Relaxed point defects in CaPd3 (Pm-3m)

Each is one defect in a periodic cell, named by the atoms that it adds and removes. Nearby atoms may have rearranged, and its site needn't be the most stable one. Unless it was free, the lattice is the bulk crystal's, which may come from another functional.

One interstitial H atom (Ca2HPd6), relaxed in r2SCAN with the lattice free:
9
Lattice="4.1123 4.1123 -0.0007 4.1123 -0.0007 4.1123 0.0007 -4.1123 -4.1123" pbc="T T T"
Pd 3.888 -1.985 -1.976
Pd 5.918 0.062 -1.97
H 2.054 -1.731 -1.722
Pd 5.918 -1.979 0.071
Ca 3.858 0.074 0.083
Ca 7.976 0.079 0.088
Pd 5.911 2.127 0.112
Pd 5.911 0.103 2.136
Pd 7.958 2.133 2.142
